Relaxed crystal structures

Cs2MgCd2Te4 (Ibam), relaxed in r2SCAN+rVV10:
{"group": "Ibam", "cell": {"a": 6.686, "b": 13.007, "c": 15.576}, "sites": [["Cs", "8j", 0.2274, 0.3747, 0], ["Mg", "4a", 0, 0, 0.25], ["Cd", "8g", 0, 0.2714, 0.25], ["Te", "16k", 0.2248, 0.1273, 0.1422]]}

CsLiCdTe2 (Cccm), relaxed in r2SCAN+rVV10:
{"group": "Cccm", "cell": {"a": 15.531, "b": 6.53, "c": 6.621}, "sites": [["Cd", "4a", 0, 0, 0.25], ["Li", "4b", 0, 0.5, 0.25], ["Cs", "4f", 0.25, 0.75, 0], ["Te", "8l", 0.1062, 0.2543, 0]]}

CsNaCdTe2 (Cccm), relaxed in r2SCAN+rVV10:
{"group": "Cccm", "cell": {"a": 15.5, "b": 6.904, "c": 6.849}, "sites": [["Cd", "4a", 0, 0, 0.25], ["Na", "4b", 0, 0.5, 0.25], ["Cs", "4f", 0.25, 0.75, 0], ["Te", "8l", 0.1105, 0.227, 0]]}

Cs4Mg3Cd3Te8 (I222), relaxed in r2SCAN+rVV10:
{"group": "I222", "cell": {"a": 6.662, "b": 13.057, "c": 15.559}, "sites": [["Cs", "8k", 0.2318, 0.3784, 0.7477], ["Cd", "2a", 0, 0, 0], ["Cd", "4g", 0, 0.2725, 0], ["Mg", "2c", 0, 0, 0.5], ["Mg", "4h", 0.5, 0.2348, 0], ["Te", "8k", 0.2325, 0.1321, 0.8931], ["Te", "8k", 0.7212, 0.3712, 0.8924]]}

CsCdAlTe3 (C2221), relaxed in r2SCAN+rVV10:
{"group": "C222_1", "cell": {"a": 10.815, "b": 12.719, "c": 6.588}, "sites": [["Cs", "4b", 0, 0.6543, 0.25], ["Cd", "4a", 0.182, 0, 0], ["Al", "4a", 0.8582, 0, 0], ["Te", "4b", 0, 0.1199, 0.25], ["Te", "8c", 0.2714, 0.8666, 0.2916]]}

Mg2CdTe3 (P42/mmc), relaxed in r2SCAN+rVV10:
{"group": "P4_2/mmc", "cell": {"a": 7.939, "c": 8.015}, "sites": [["Cd", "2e", 0, 0, 0.25], ["Mg", "4k", 0.2526, 0.5, 0.5], ["Te", "2f", 0.5, 0.5, 0.25], ["Te", "4j", 0.2529, 0, 0]]}

CaMgCdTe3 (Cc), relaxed in r2SCAN+rVV10:
{"group": "Cc", "cell": {"a": 14.29, "b": 8.283, "c": 7.487, "beta": 90.13}, "sites": [["Cd", "4a", 0, 0.3343, 0], ["Mg", "4a", 0.1611, 0.8355, -0.0015], ["Ca", "4a", 0.3288, 0.3268, -0.0145], ["Te", "4a", 0.0093, 0.3439, 0.3768], ["Te", "4a", 0.1514, 0.8501, 0.3689], ["Te", "4a", 0.3282, 0.3125, 0.3967]]}
